Relaxed structures: GaAs/Al0.5625Ga0.4375As0.6875Sb0.3125 on GaAs(001)

Each layer is strained to the substrate's lattice, and an alloy is one quasirandom cell.

A superlattice of the two layers (Al14As42Ga34Sb6), relaxed in r2SCAN:
96
Lattice="7.9917 0 0 0 7.9917 0 0 0 34.8129" pbc="T T T"
Ga 3.998 0.014 0.625
Ga 4.001 3.978 0.617
Ga 7.984 0.084 0.688
Ga 7.981 3.905 0.682
As 2.01 0.022 2.073
As 5.976 0.022 2.081
As 2.01 3.971 2.066
As 5.976 3.971 2.078
Ga 2.014 1.998 3.515
Ga 5.97 1.997 3.521
Ga 1.996 5.991 3.471
Ga 5.992 5.992 3.477
As 7.99 1.998 4.914
As 0 5.993 4.9
As 3.993 5.992 4.903
As 3.991 1.998 4.95
Ga 3.994 4.005 6.345
Ga 7.99 3.998 6.332
Ga 3.993 7.981 6.344
Ga 7.991 7.989 6.331
As 1.993 4 7.76
As 5.995 4 7.759
As 1.993 7.987 7.76
As 5.995 7.987 7.759
Ga 1.996 1.998 9.178
Ga 5.993 1.998 9.179
Ga 1.995 5.993 9.183
Ga 5.994 5.993 9.184
As -0.001 1.999 10.602
As 3.994 1.999 10.601
As -0.001 5.993 10.602
As 3.993 5.993 10.603
Ga 3.994 0 12.023
Ga 0 3.999 12.023
Ga 3.993 3.996 12.026
Ga 0 7.989 12.02
As 5.996 4.001 13.441
As 1.994 7.988 13.444
As 5.995 7.988 13.439
As 1.994 4.001 13.45
Ga 6.001 1.998 14.849
Ga 1.986 1.996 14.86
Ga 1.997 5.997 14.88
Ga 5.993 5.995 14.87
As 4 1.987 16.254
As 7.983 1.993 16.295
As 4.001 6.002 16.304
As 7.986 6 16.309
Al 4.009 0.025 17.714
Al 7.981 0.007 17.735
Ga 4 3.968 17.679
Al 7.991 3.991 17.711
As 2.012 0.033 19.127
As 2.013 3.97 19.112
As 5.979 3.976 19.121
As 5.982 0.026 19.175
Al 2.079 5.991 20.478
Ga 5.916 5.967 20.537
Al 2.01 2.008 20.592
Ga 5.984 2.033 20.63
As 0.025 2.046 22.042
As 3.97 5.968 21.998
As 3.978 2.015 22.056
Sb 0.016 5.979 22.058
Ga 3.998 7.961 23.416
Al 7.989 0.13 23.519
Ga 3.935 4.018 23.502
Ga 0.092 3.917 23.629
As 2.053 4.013 25.09
Sb 5.968 4.007 25.117
Sb 2.036 7.981 25.099
Sb 5.957 7.968 25.113
Al 2.117 2.105 26.598
Ga 5.864 1.993 26.705
Al 2.007 5.895 26.686
Al 5.998 5.985 26.811
Sb 0.015 2.009 28.154
As 3.956 2.011 28.184
As 0.036 5.97 28.189
As 3.97 5.974 28.186
Al 3.972 0.008 29.597
Ga 3.998 3.979 29.631
Al 0.001 4.078 29.731
Al 0.023 7.897 29.698
As 2.035 0.005 31.095
As 2.032 3.988 31.104
As 5.96 3.998 31.1
As 5.958 7.99 31.052
Al 2.003 1.995 32.548
Ga 5.989 1.987 32.535
Al 2.122 5.994 32.486
Ga 5.876 6.005 32.493
As 3.997 1.991 33.98
As 7.99 1.991 33.979
As 3.992 5.997 34.028
Sb 7.988 5.993 33.979
